Relaxed point defects in SSe5 (C2)

Each is one defect in a periodic cell, named by the atoms that it adds and removes. Nearby atoms may have rearranged, and its site needn't be the most stable one. Unless it was free, the lattice is the bulk crystal's, which may come from another functional.

One interstitial S atom (S22Se105, charge +2), loosely relaxed in r2SCAN+rVV10:
127
Lattice="3.7466 10.7721 0.0104 -7.4932 8.6177 -0.0207 0.024 4.3088 29.5468" pbc="T T T"
S 0.02 0.874 0
S -2.89 14.773 1.344
S 0.853 3.948 1.413
S -2.945 6.121 1.422
S -6.738 8.216 1.426
S 0.842 8.294 1.416
S -2.968 10.382 1.427
S 0.788 12.644 1.471
Se -4.485 14.591 2.899
Se -0.677 3.889 3.039
Se -4.515 6.047 3.017
Se -0.745 8.131 2.993
Se -4.588 10.227 2.969
Se 2.919 10.311 3.036
Se -0.829 12.557 3.023
Se 0.153 5.43 4.64
Se -3.752 11.701 4.648
Se -3.747 16.058 4.623
Se -3.656 7.53 4.661
Se 0.011 9.668 4.67
Se -0.012 14.04 4.704
Se 0.071 0.934 4.756
Se -2.646 6.058 6.276
Se 0.911 8.219 6.329
Se -6.446 12.516 6.315
Se -3.057 14.475 6.266
Se -2.872 10.291 6.362
Se 0.84 12.544 6.369
Se -2.965 18.818 6.429
Se -4.931 14.154 7.621
Se -0.79 3.9 8.032
Se -4.223 6.076 8.01
Se -0.796 8.159 8.007
Se -4.599 10.202 8.017
Se 2.721 10.329 8.021
Se -0.831 12.542 8.069
Se 3.472 11.898 9.592
Se -3.406 7.594 9.714
Se -0.055 9.657 9.73
Se -3.828 11.7 9.708
Se 0.038 5.221 9.792
Se 0.065 13.976 9.767
Se -4.073 15.761 9.95
S -2.557 17.337 10.112
Se -3.171 19.013 11.343
Se 0.703 8.132 11.426
Se -2.914 10.303 11.423
Se -2.726 6.086 11.454
Se -6.665 12.313 11.454
Se 0.787 12.44 11.452
Se -3.069 14.28 11.528
Se -0.905 3.75 13.123
Se -0.925 8.13 13.138
Se -4.58 10.258 13.129
Se -0.905 12.462 13.141
Se -0.744 16.874 13.082
Se -4.71 14.44 13.23
Se 2.307 10.076 13.387
Se -0.042 5.205 14.803
Se -3.675 7.46 14.834
Se 0.109 9.608 14.824
Se -3.742 11.731 14.817
Se -0.031 13.951 14.811
Se -3.753 15.943 14.813
Se -4.003 20.139 14.783
Se -6.676 12.336 16.443
Se -2.943 18.8 16.438
Se -2.856 5.932 16.488
Se 0.928 8.04 16.495
Se -2.827 10.288 16.47
Se 0.779 12.474 16.501
Se -2.882 14.512 16.489
Se -0.779 8.148 18.149
Se -4.557 10.225 18.121
Se -4.625 14.56 18.14
Se -0.869 3.764 18.154
Se -0.885 12.475 18.211
Se -0.818 16.764 18.157
Se -4.608 18.862 18.153
Se 0.021 5.242 19.806
Se -3.67 7.455 19.809
Se 0.074 9.601 19.832
Se -3.76 11.708 19.8
Se -3.74 16.018 19.808
Se -3.704 20.337 19.785
Se 0.02 13.947 19.858
Se 0.903 8.096 21.494
Se -2.858 10.266 21.476
Se -6.634 12.398 21.473
Se 0.878 12.447 21.501
Se -2.893 14.547 21.482
Se 0.91 16.742 21.492
Se -2.844 18.862 21.452
Se -4.57 10.259 23.14
Se -4.553 18.889 23.117
Se -0.81 8.129 23.157
Se -0.822 12.446 23.171
Se -4.601 14.568 23.15
Se 2.899 14.586 23.175
Se -0.804 16.756 23.152
Se 0.019 5.294 24.824
Se 0.058 9.605 24.818
Se -3.726 11.748 24.802
Se 0.033 13.932 24.83
Se -3.72 16.053 24.8
Se 0.052 18.235 24.819
Se -3.705 20.376 24.774
Se -2.831 18.91 26.441
Se 0.899 8.131 26.495
Se -2.85 10.298 26.48
Se -6.631 12.446 26.484
Se 0.898 12.464 26.498
Se -2.87 14.596 26.483
Se 0.893 16.776 26.51
S -4.417 19.003 28.017
S -0.678 8.262 28.084
S -4.441 10.397 28.055
S -0.684 12.564 28.08
S -4.456 14.696 28.063
S 3.024 14.729 28.095
S -0.686 16.902 28.092
S -3.683 20.291 29.442
S 0.096 9.514 29.519
S -3.696 11.654 29.504
S 0.049 13.83 29.526
S -3.682 15.935 29.517
S 0.082 18.168 29.526

One interstitial S atom (S22Se105, charge -2), loosely relaxed in r2SCAN+rVV10:
127
Lattice="3.7466 10.7721 0.0104 -7.4932 8.6177 -0.0207 0.024 4.3088 29.5468" pbc="T T T"
S -3.716 7.434 0.033
S 0.165 5.08 0.056
S 0.155 9.399 0.079
S -3.717 16.112 0.075
S -2.591 11.182 1.014
S -2.79 6.088 1.288
S -3.06 14.695 1.425
S 0.783 3.756 1.503
S 0.764 8.05 1.5
S -6.886 8.526 1.488
S 0.768 12.731 1.459
Se -4.254 5.636 2.898
Se -4.03 10.271 2.854
Se -0.892 8.051 3.024
Se 2.644 10.321 2.994
Se -4.597 14.553 3.024
Se -0.838 3.834 3.083
Se -0.79 12.628 3.099
S -5.251 8.692 4.212
Se -3.748 7.15 4.639
Se -0.047 9.525 4.691
Se -3.506 11.75 4.678
Se -3.768 16.088 4.671
Se 0.082 5.133 4.824
Se 3.194 11.78 4.76
Se 0.176 13.941 4.889
Se -6.365 12.161 6.343
Se -2.864 14.662 6.34
Se -3.131 18.966 6.317
Se 0.778 8.083 6.409
Se -2.705 10.244 6.375
Se 0.748 12.273 6.511
Se -2.414 5.603 6.823
Se -0.493 3.283 8.034
Se -0.97 7.941 8.034
Se -4.481 10.135 7.977
Se -4.573 14.557 8.006
Se -0.645 16.78 8.037
Se 2.763 10.179 8.184
Se -0.964 12.514 8.153
Se -0.005 4.994 9.645
Se -0.195 9.562 9.732
Se -3.817 11.647 9.703
Se -3.784 16.06 9.682
Se -3.704 7.42 9.783
Se 0.04 13.969 9.75
Se -3.639 20.197 9.778
Se 0.725 8.095 11.352
Se -2.897 10.258 11.419
Se -6.563 12.342 11.404
Se 0.878 12.452 11.393
Se -2.903 14.577 11.354
Se -2.834 5.92 11.46
Se -2.891 18.694 11.49
Se -4.595 14.558 13.04
Se -0.803 3.725 13.083
Se -0.912 8.074 13.094
Se -4.608 10.21 13.095
Se 2.846 10.186 13.122
Se -0.812 12.436 13.07
Se -0.789 16.636 13.121
Se -3.777 11.718 14.749
Se -3.772 16.042 14.727
Se -0.008 5.228 14.757
Se -3.769 7.382 14.786
Se -0.063 9.577 14.757
Se 0.022 13.892 14.773
Se -3.786 20.283 14.76
Se 0.817 8.124 16.434
Se -2.913 10.268 16.437
Se -6.636 12.396 16.429
Se -2.9 14.581 16.411
Se -2.884 5.943 16.473
Se 0.852 12.403 16.453
Se -2.924 18.843 16.462
Se -0.85 3.789 18.121
Se -0.872 8.123 18.123
Se -4.612 10.262 18.117
Se -0.857 12.435 18.118
Se -4.603 14.582 18.088
Se -0.85 16.719 18.144
Se -4.63 18.87 18.132
Se -0.02 5.277 19.795
Se -3.765 7.436 19.805
Se -0.034 9.608 19.799
Se -3.773 11.75 19.785
Se -0.008 13.903 19.8
Se -3.77 16.06 19.771
Se -3.773 20.354 19.795
Se 0.825 8.145 21.482
Se -2.914 10.286 21.468
Se -6.659 12.43 21.456
Se 0.825 12.432 21.489
Se -2.911 14.596 21.455
Se 0.826 16.752 21.508
Se -2.91 18.897 21.482
Se -4.61 10.31 23.149
Se -0.899 12.454 23.142
Se -4.626 14.608 23.118
Se -0.871 8.156 23.163
Se 2.875 14.6 23.159
Se -0.883 16.783 23.178
Se -4.6 18.927 23.169
Se -0.016 5.308 24.817
Se -0.008 9.626 24.838
Se -3.759 11.823 24.798
Se -0.059 13.946 24.808
Se -3.765 16.049 24.814
Se -3.728 20.428 24.815
Se -0.041 18.25 24.858
Se 0.86 8.153 26.504
Se -2.932 10.389 26.517
Se -6.66 12.462 26.477
Se 0.82 12.481 26.474
Se -2.975 14.572 26.507
Se 0.825 16.773 26.532
Se -2.984 18.993 26.573
S -0.71 8.307 28.112
S -4.505 10.575 28.104
S -0.694 12.59 28.134
S 2.964 14.627 28.052
S -4.559 14.735 28.082
S -0.734 16.843 28.124
S -4.57 19.345 28.117
S -3.933 16.264 29.295
S -0.174 5.22 29.48
S -0.022 18.197 29.515

One interstitial S atom (S22Se105, charge -4), relaxed in r2SCAN+rVV10:
127
Lattice="3.7466 10.7721 0.0104 -7.4932 8.6177 -0.0207 0.024 4.3088 29.5468" pbc="T T T"
S -0.15 9.46 0.003
S -0.184 13.601 0.017
S 0.104 0.915 0.056
S -3.602 11.763 0.06
S -2.871 6.747 1.174
S -3.289 15.277 1.227
S 0.788 3.992 1.404
S -6.723 8.178 1.441
S 0.848 12.422 1.383
S 0.583 8.263 1.514
S -3.027 10.356 1.459
S -0.957 15.138 2.817
Se -4.742 14.813 2.943
Se -0.818 3.796 3.003
Se -4.122 6.441 2.999
Se -4.59 10.357 3.041
Se 2.919 10.292 3.056
Se -0.566 12.141 3.068
Se -0.891 8.26 3.241
Se -3.81 12.055 4.542
Se 0.128 13.861 4.616
Se -0.069 5.235 4.734
Se -3.893 16.184 4.688
Se 0.05 0.909 4.767
Se 0.222 9.685 4.843
Se -2.887 7.807 5.848
Se -2.718 10.804 6.239
Se -2.896 14.652 6.272
Se 0.934 3.748 6.353
Se -2.698 18.81 6.383
Se -2.975 5.57 6.52
Se 0.82 8.109 6.503
Se 1.068 12.26 6.556
Se -4.373 10.407 7.928
Se -1.04 8.435 7.971
Se -4.545 14.525 8.004
Se -0.7 3.538 8.054
Se -0.709 12.552 8.095
Se -0.979 16.502 8.129
Se -4.382 18.689 8.068
Se -0.01 5.211 9.666
Se -3.823 7.283 9.693
Se -3.702 11.848 9.696
Se -3.766 15.979 9.746
Se -3.539 20.189 9.73
Se 0.176 9.602 9.787
Se 0.154 13.957 9.819
Se -2.811 10.326 11.331
Se -2.864 5.97 11.43
Se 0.839 8.06 11.446
Se -6.611 12.461 11.37
Se 1.004 12.47 11.484
Se -2.899 14.53 11.458
Se -2.792 18.726 11.477
Se -4.512 10.284 13.011
Se -0.811 3.815 13.084
Se -0.889 8.18 13.098
Se -0.731 12.453 13.114
Se -4.621 14.553 13.118
Se -0.795 16.673 13.139
Se -4.529 18.816 13.118
Se -3.731 11.791 14.7
Se -0.04 5.342 14.76
Se -3.759 7.406 14.794
Se -0.032 9.591 14.828
Se 0.041 13.922 14.835
Se -3.755 15.997 14.813
Se -3.656 20.285 14.782
Se -6.62 12.506 16.421
Se -2.893 5.967 16.513
Se 0.687 8.068 16.52
Se -2.974 10.349 16.454
Se 0.881 12.443 16.531
Se -2.976 14.512 16.517
Se -2.832 18.831 16.486
Se -4.708 10.555 18.086
Se -4.569 18.846 18.138
Se -0.834 3.804 18.15
Se -1.066 8.127 18.179
Se -0.753 12.562 18.227
Se -4.698 14.613 18.172
Se -0.803 16.692 18.236
Se -3.976 7.703 19.638
Se -0.107 9.587 19.813
Se -3.769 11.91 19.76
Se -3.756 16.079 19.814
Se -3.747 20.316 19.771
Se -0.066 5.198 19.88
Se 0.163 14.095 19.976
Se -2.496 18.76 21.304
Se -2.926 10.259 21.391
Se 0.705 8.064 21.47
Se -6.504 12.239 21.476
Se 0.866 12.346 21.545
Se -2.899 14.578 21.471
Se 1.038 16.296 21.744
Se -4.623 10.161 23.049
Se -4.348 18.787 23.031
Se -1.052 7.929 23.062
Se -4.64 14.543 23.108
Se -0.841 16.68 23.071
Se -0.862 12.426 23.157
Se 3.131 14.192 23.185
Se -0.222 9.469 24.745
Se 0.015 5.118 24.768
Se -3.857 11.65 24.778
Se -0.004 13.897 24.831
Se -3.856 16.087 24.759
Se -0.081 18.177 24.775
Se -3.628 20.152 24.809
Se 0.586 8.006 26.434
Se 0.885 16.757 26.446
Se -3.022 10.18 26.463
Se 0.767 12.397 26.525
Se -3.077 14.615 26.507
Se -6.677 12.417 26.552
Se -2.93 18.649 26.559
S -4.698 18.688 27.922
S -4.607 10.255 28.041
S -0.685 16.654 28.033
S -0.885 8.201 28.123
S -0.842 12.509 28.08
S -4.545 15.004 28.138
S 2.972 14.89 28.154
S -4.031 11.82 29.24
S -4.398 20.268 29.208
S -0.021 9.48 29.502

One interstitial S atom (S22Se105, charge +1, atomic moments summing to 0.7 μB), loosely relaxed in r2SCAN+rVV10:
127
Lattice="3.7466 10.7721 0.0104 -7.4932 8.6177 -0.0207 0.024 4.3088 29.5468" pbc="T T T"
S -3.721 11.624 -0.009
S 0.781 3.895 1.413
S -2.953 6.116 1.432
S -6.726 8.218 1.395
S 0.815 8.211 1.422
S -2.975 10.38 1.448
S -2.925 14.716 1.391
S 0.75 12.56 1.471
Se -0.811 3.785 2.985
Se -4.532 6.029 3.022
Se -0.749 8.104 3.024
Se -4.587 10.245 3.005
Se 2.921 10.212 2.991
Se -0.841 12.497 3.045
Se -4.513 14.547 2.963
Se -0.023 0.907 4.684
Se 0.053 5.218 4.68
Se -3.691 7.517 4.675
Se 0.079 9.587 4.696
Se -3.768 11.702 4.703
Se 0.001 13.984 4.713
Se -3.716 16.007 4.665
Se 0.8 3.675 6.344
Se -2.77 6.033 6.335
Se 0.985 8.097 6.335
Se -2.947 14.5 6.346
Se -2.861 10.252 6.376
Se 0.822 12.486 6.387
Se -2.908 18.872 6.374
Se -4.783 14.256 7.794
Se -0.944 3.821 8.004
Se -0.732 8.087 8.001
Se -4.559 10.189 8.046
Se 2.824 10.32 8.016
Se -4.339 6.183 8.086
Se -0.867 12.485 8.074
Se 3.415 12.025 9.52
Se 0.015 5.2 9.721
Se 0.044 9.578 9.707
Se -3.806 11.734 9.707
Se -3.995 15.769 9.747
Se -3.32 7.606 9.753
Se -0.056 13.978 9.755
S -2.548 17.55 10.448
Se 0.842 8.088 11.407
Se -2.831 10.369 11.424
Se -6.711 12.328 11.404
Se 0.757 12.484 11.437
Se -3.084 14.34 11.422
Se -3.12 19.343 11.427
Se -2.678 6.058 11.454
Se -0.933 3.749 13.114
Se -0.807 8.153 13.123
Se -4.489 10.31 13.132
Se -4.725 14.474 13.135
Se -0.678 16.935 13.109
Se 2.536 10.247 13.23
Se -0.904 12.491 13.151
Se -3.775 15.983 14.733
Se -0.054 5.203 14.789
Se 0.142 9.616 14.793
Se -3.722 11.814 14.819
Se -0.016 13.974 14.815
Se -3.907 20.271 14.793
Se -3.577 7.491 14.856
Se -6.671 12.35 16.436
Se -2.893 14.58 16.436
Se -2.908 18.843 16.415
Se -2.814 5.938 16.511
Se 0.919 8.071 16.472
Se -2.8 10.367 16.471
Se 0.785 12.485 16.5
Se -0.789 8.157 18.13
Se -4.533 10.263 18.107
Se -4.614 14.569 18.108
Se -0.806 16.77 18.15
Se -4.583 18.853 18.122
Se -0.864 3.753 18.15
Se -0.886 12.515 18.202
Se 0.014 5.241 19.803
Se -3.685 7.465 19.808
Se 0.059 9.617 19.811
Se -3.757 11.743 19.806
Se -3.745 16.027 19.79
Se -3.702 20.328 19.776
Se 0.027 13.967 19.863
Se 0.887 8.113 21.476
Se -2.864 10.285 21.472
Se -6.639 12.401 21.472
Se 0.87 12.45 21.5
Se -2.893 14.566 21.472
Se 0.899 16.757 21.494
Se -2.85 18.855 21.45
Se -0.82 8.135 23.142
Se -4.571 10.26 23.14
Se -4.602 14.575 23.142
Se -4.56 18.872 23.118
Se -0.835 12.448 23.166
Se 2.889 14.579 23.169
Se -0.816 16.751 23.153
Se 0.01 5.286 24.819
Se 0.044 9.61 24.808
Se -3.734 11.751 24.806
Se 0.018 13.924 24.835
Se -3.726 16.046 24.808
Se 0.035 18.226 24.826
Se -3.718 20.357 24.784
Se 0.88 8.131 26.482
Se -2.864 10.295 26.483
Se -6.64 12.433 26.474
Se 0.876 12.444 26.496
Se -2.893 14.583 26.498
Se 0.87 16.755 26.51
Se -2.858 18.897 26.464
S -4.441 18.997 28.046
S -0.708 8.241 28.058
S -4.446 10.399 28.068
S -0.702 12.546 28.083
S -4.477 14.701 28.081
S 3.008 14.685 28.077
S -0.71 16.878 28.093
S 0.008 5.158 29.525
S 0.06 9.472 29.52
S -3.693 11.655 29.516
S 0.053 13.783 29.542
S 0.062 18.121 29.543
S -3.686 20.256 29.49

One interstitial S atom (S22Se105, charge -1, atomic moments summing to 0.6 μB), loosely relaxed in r2SCAN+rVV10:
127
Lattice="3.7466 10.7721 0.0104 -7.4932 8.6177 -0.0207 0.024 4.3088 29.5468" pbc="T T T"
S -3.702 7.401 0.002
S 0.162 9.427 0.026
S -3.665 16.079 0.044
S 0.18 5.06 0.055
S -2.664 11.063 1.082
S -2.781 6.053 1.263
S 0.87 8.118 1.441
S 0.79 12.647 1.432
S -3.011 14.681 1.42
S 0.793 3.743 1.508
S -6.814 8.423 1.518
Se -3.966 10.271 2.842
Se -4.227 5.649 2.884
Se -0.776 8.071 2.97
Se 2.729 10.309 3.036
Se -4.569 14.564 3.007
Se -0.849 3.787 3.054
Se -0.765 12.536 3.074
S -5.164 8.566 4.434
Se -3.505 7.212 4.536
Se 0.001 9.529 4.688
Se -3.528 11.819 4.657
Se -3.756 16.074 4.683
Se 0.031 5.184 4.762
Se 3.339 11.776 4.8
Se 0.14 13.871 4.848
Se -6.483 12.285 6.336
Se 0.811 8.081 6.412
Se -2.709 10.349 6.352
Se -2.863 14.636 6.355
Se -3.163 18.886 6.395
Se 0.799 12.275 6.52
Se -2.705 5.559 6.791
Se -0.943 7.994 8.047
Se -4.487 10.211 7.957
Se -4.587 14.569 8.008
Se -0.642 3.525 8.054
Se -0.824 16.721 8.127
Se 2.667 10.193 8.224
Se -0.929 12.48 8.161
Se 0.039 5.125 9.704
Se -0.217 9.531 9.739
Se -3.812 11.687 9.708
Se -3.828 16.059 9.711
Se -3.757 7.454 9.78
Se 0.065 13.897 9.799
Se -3.748 20.245 9.785
Se -2.882 5.978 11.438
Se 0.721 8.095 11.399
Se -2.938 10.255 11.421
Se -6.59 12.362 11.421
Se 0.859 12.364 11.442
Se -2.908 14.59 11.373
Se -2.928 18.77 11.459
Se -0.835 3.752 13.086
Se -0.932 8.089 13.125
Se -4.644 10.226 13.096
Se 2.844 10.198 13.132
Se -0.86 12.414 13.097
Se -4.6 14.578 13.056
Se -0.833 16.694 13.117
Se -3.765 16.044 14.749
Se -0.019 5.243 14.759
Se -3.786 7.418 14.786
Se -0.055 9.575 14.78
Se -3.799 11.724 14.753
Se -0.002 13.881 14.771
Se -3.791 20.303 14.768
Se -2.93 10.272 16.437
Se -6.654 12.402 16.426
Se -2.904 14.57 16.424
Se -2.904 5.959 16.457
Se 0.814 8.11 16.452
Se 0.841 12.411 16.456
Se -2.926 18.857 16.457
Se -0.867 3.805 18.118
Se -0.881 8.124 18.133
Se -4.63 10.266 18.115
Se -0.869 12.431 18.121
Se -4.608 14.576 18.097
Se -0.863 16.725 18.136
Se -4.631 18.875 18.128
Se -0.023 5.282 19.794
Se -3.771 7.439 19.794
Se -0.031 9.606 19.801
Se -3.778 11.747 19.783
Se -0.021 13.904 19.798
Se -3.769 16.052 19.776
Se -3.777 20.362 19.788
Se 0.828 8.139 21.48
Se -2.914 10.281 21.46
Se -6.663 12.434 21.454
Se 0.83 12.436 21.477
Se -2.918 14.584 21.455
Se 0.828 16.752 21.49
Se -2.914 18.9 21.467
Se -4.611 10.298 23.137
Se -0.889 12.442 23.134
Se -4.63 14.599 23.12
Se -4.605 18.927 23.149
Se -0.865 8.151 23.162
Se 2.869 14.602 23.157
Se -0.884 16.765 23.157
Se -0.014 5.303 24.818
Se 0 9.626 24.831
Se -3.754 11.799 24.785
Se -0.056 13.939 24.795
Se -3.772 16.06 24.802
Se -0.033 18.225 24.839
Se -3.733 20.429 24.793
Se 0.874 8.155 26.493
Se -2.906 10.362 26.489
Se -6.643 12.457 26.473
Se 0.855 12.486 26.451
Se -2.963 14.593 26.496
Se 0.823 16.747 26.514
Se -2.957 18.989 26.531
S -0.688 8.274 28.109
S -4.478 10.526 28.079
S -0.661 12.568 28.109
S 3.006 14.643 28.077
S -4.543 14.739 28.066
S -0.75 16.851 28.099
S -4.531 19.309 28.096
S -3.909 16.251 29.302
S -0.065 5.183 29.526
S 0.001 18.151 29.513

S in place of one Se atom (S22Se104, charge -2), loosely relaxed in r2SCAN+rVV10:
126
Lattice="3.7466 10.7721 0.0104 -7.4932 8.6177 -0.0207 0.024 4.3088 29.5468" pbc="T T T"
S -0.008 0.872 0.017
S -3.766 7.328 -0.004
S -0.041 9.484 0.019
S -3.764 11.653 0.01
S -0.015 13.781 0.025
S -3.768 15.943 0.018
S -2.992 6.084 1.443
S 0.754 3.964 1.46
S -6.755 8.238 1.453
S 0.703 8.25 1.489
S -3.034 10.419 1.487
S 0.724 12.527 1.485
S -3.025 14.697 1.482
Se -0.828 3.844 3.05
Se -4.575 5.968 3.036
Se -0.896 8.164 3.077
Se -4.634 10.334 3.073
Se 2.905 10.309 3.08
Se -0.839 12.462 3.095
Se -4.597 14.64 3.084
Se 0.001 5.339 4.726
Se -3.76 7.445 4.714
Se -3.729 16.119 4.748
Se 0.03 0.96 4.763
Se -0.027 9.59 4.779
Se -3.789 11.762 4.795
Se 0.075 13.899 4.765
Se -2.855 5.997 6.404
Se 0.918 12.407 6.433
Se -2.894 14.643 6.448
Se -2.864 18.872 6.435
Se 0.781 3.903 6.452
Se 0.799 8.099 6.455
Se -3.037 10.247 6.478
Se -0.967 4.04 8.091
Se -0.909 8.164 8.128
Se -0.8 12.458 8.092
Se -0.847 16.741 8.108
Se -4.762 10.315 8.15
Se 2.931 10.269 8.175
Se -4.486 14.837 8.178
S 3.434 11.916 9.447
Se 0.036 13.936 9.711
Se -0.005 5.387 9.772
Se -3.777 7.371 9.8
Se 0.012 9.648 9.751
Se -3.777 11.783 9.76
Se -3.549 16.426 9.833
Se 1.177 12.329 11.331
Se -6.649 12.397 11.333
Se 0.91 8.165 11.397
Se -2.944 10.254 11.381
Se -2.759 14.578 11.421
Se -2.797 5.799 11.464
Se -2.599 18.637 11.593
Se -0.817 3.718 13.049
Se -4.668 10.15 13.02
Se -0.576 12.352 12.992
Se -4.497 14.628 13.003
Se -4.456 18.89 12.981
Se -0.803 8.11 13.055
Se -0.716 16.433 13.107
Se 0.008 5.242 14.731
Se -3.734 7.288 14.733
Se 0.025 9.614 14.718
Se -3.802 11.718 14.679
Se 0.109 13.823 14.729
Se -3.714 16.104 14.708
Se -3.726 20.334 14.733
Se 0.867 8.134 16.407
Se -2.927 10.28 16.352
Se -6.62 12.424 16.399
Se -2.849 14.605 16.381
Se -2.864 18.866 16.443
Se -2.851 5.915 16.454
Se 0.928 12.335 16.469
Se -4.549 14.565 18.046
Se -0.828 3.772 18.101
Se -0.837 8.118 18.074
Se -4.604 10.244 18.062
Se -0.822 12.388 18.083
Se -0.83 16.687 18.12
Se -4.556 18.837 18.113
Se -3.77 11.736 19.742
Se 0.001 5.272 19.772
Se -3.751 7.409 19.779
Se -0.019 9.599 19.764
Se -0.011 13.866 19.774
Se -3.751 16.04 19.754
Se -3.745 20.334 19.792
Se 0.844 8.133 21.447
Se -2.907 10.286 21.433
Se -6.635 12.435 21.44
Se -2.899 14.575 21.444
Se 0.845 12.411 21.471
Se 0.858 16.723 21.472
Se -2.894 18.871 21.476
Se -0.856 8.119 23.124
Se -4.605 10.269 23.117
Se -0.863 12.419 23.139
Se -4.6 14.579 23.12
Se 2.9 14.572 23.147
Se -0.85 16.715 23.141
Se -4.603 18.876 23.144
Se -0.014 5.282 24.817
Se -0.021 9.597 24.808
Se -3.77 11.747 24.8
Se -0.016 13.895 24.82
Se -3.76 16.055 24.804
Se -0.016 18.199 24.819
Se -3.759 20.355 24.82
Se 0.827 8.136 26.499
Se -2.927 10.284 26.491
Se -6.67 12.441 26.494
Se 0.817 12.437 26.519
Se -2.926 14.595 26.504
Se 0.822 16.744 26.518
Se -2.923 18.896 26.515
S -0.747 8.25 28.093
S -4.502 10.397 28.086
S -0.771 12.555 28.1
S -4.503 14.722 28.096
S 2.993 14.718 28.118
S -0.758 16.861 28.108
S -4.506 19.018 28.101
S 0.011 9.502 29.543

S in place of one Se atom (S22Se104, charge -4), loosely relaxed in r2SCAN+rVV10:
126
Lattice="3.7466 10.7721 0.0104 -7.4932 8.6177 -0.0207 0.024 4.3088 29.5468" pbc="T T T"
S -3.738 15.866 0.002
S -0.004 13.78 0.057
S 0.744 3.984 1.444
S -2.992 6.146 1.418
S -6.727 8.253 1.426
S 0.725 8.229 1.468
S -3.018 10.417 1.451
S -3.034 14.623 1.49
S 0.733 12.526 1.552
Se -0.855 3.891 3.035
Se -4.594 6.017 2.991
Se -4.617 10.34 3.039
Se 2.938 10.288 3.047
S -0.687 12.502 3.042
Se -0.856 8.163 3.064
Se -4.618 14.615 3.076
Se -0.007 1.022 4.701
Se -3.793 7.472 4.714
Se 0.002 9.633 4.734
Se -3.761 11.764 4.745
Se -0.003 13.921 4.651
Se -3.708 16.079 4.723
Se -0.038 5.308 4.776
Se -3.024 6.014 6.427
Se 0.849 8.175 6.441
Se -2.967 10.268 6.428
Se 0.893 12.475 6.37
Se -2.861 14.604 6.409
Se -2.887 18.974 6.407
Se 0.732 3.817 6.465
Se -1.036 3.895 8.126
Se -0.792 8.284 8.147
Se -4.641 10.389 8.128
Se 2.85 10.421 8.105
Se -0.783 12.441 8.081
Se -4.521 14.72 8.112
Se -1.078 16.901 8.099
Se -0.156 14.067 9.617
Se -3.84 7.488 9.748
Se -3.744 16.298 9.655
Se -0.058 5.324 9.763
Se 0.121 9.787 9.812
Se -3.682 11.875 9.758
Se -3.836 20.433 9.754
Se -2.976 5.908 11.37
Se 0.983 8.131 11.418
Se -2.857 10.311 11.384
Se -6.695 12.435 11.384
Se -2.539 14.416 11.48
Se -2.849 18.751 11.456
Se 1.028 12.16 11.642
Se -0.769 8.145 13.029
Se -4.577 10.286 13.027
Se -4.358 14.58 12.998
Se -0.895 3.751 13.077
Se -0.741 12.354 13.091
Se -0.88 16.631 13.084
Se -4.468 18.722 13.121
Se -0.044 5.3 14.709
Se -3.752 7.404 14.717
Se -3.778 11.804 14.701
Se 0.001 9.581 14.778
Se 0.01 13.872 14.808
Se -3.688 15.991 14.796
Se -3.68 20.294 14.768
Se -2.886 5.981 16.428
Se -2.953 10.37 16.421
Se -6.63 12.5 16.379
Se 0.755 8.093 16.489
Se 0.854 12.392 16.493
Se -2.963 14.471 16.512
Se -2.82 18.87 16.477
Se -0.849 3.837 18.123
Se -1.001 8.175 18.132
Se -4.704 10.452 18.077
Se -0.787 12.497 18.207
Se -4.681 14.613 18.165
Se -0.816 16.685 18.151
Se -4.509 18.962 18.161
Se -3.966 7.589 19.652
Se -3.711 20.502 19.733
Se -0.121 5.294 19.775
Se -0.049 9.59 19.796
Se -3.807 11.811 19.776
Se -3.734 16.098 19.794
Se 0.123 13.998 19.85
Se 0.782 8.067 21.443
Se -2.92 10.198 21.391
Se -2.885 14.584 21.448
Se -2.465 18.743 21.381
Se -6.527 12.246 21.509
Se 0.988 12.368 21.468
Se 1.143 16.449 21.67
Se -4.305 18.825 23.011
Se -0.921 7.99 23.101
Se -4.587 10.085 23.066
Se -0.757 12.416 23.086
Se -4.595 14.554 23.101
Se -0.666 16.647 23.099
Se 3.067 14.329 23.153
Se -0.051 9.554 24.747
Se -3.773 11.666 24.737
Se 0.001 5.176 24.806
Se 0.035 13.89 24.786
Se -3.765 16.075 24.759
Se 0.02 18.147 24.841
Se -3.651 20.256 24.778
Se -2.898 10.274 26.45
Se 0.802 8.134 26.453
Se -6.614 12.388 26.494
Se 0.861 12.407 26.491
Se -2.922 14.611 26.462
Se -2.866 18.78 26.528
Se 0.851 16.691 26.57
S -0.756 8.244 28.073
S -4.47 10.355 28.056
S -0.728 12.546 28.065
S 3.035 14.635 28.103
S -4.495 14.711 28.057
S -4.476 18.949 28.079
S -0.72 16.831 28.16
S -0.006 5.156 29.529
S 0.004 9.508 29.515
S -3.744 11.652 29.485
S 0.009 13.78 29.543
S -3.742 15.952 29.526
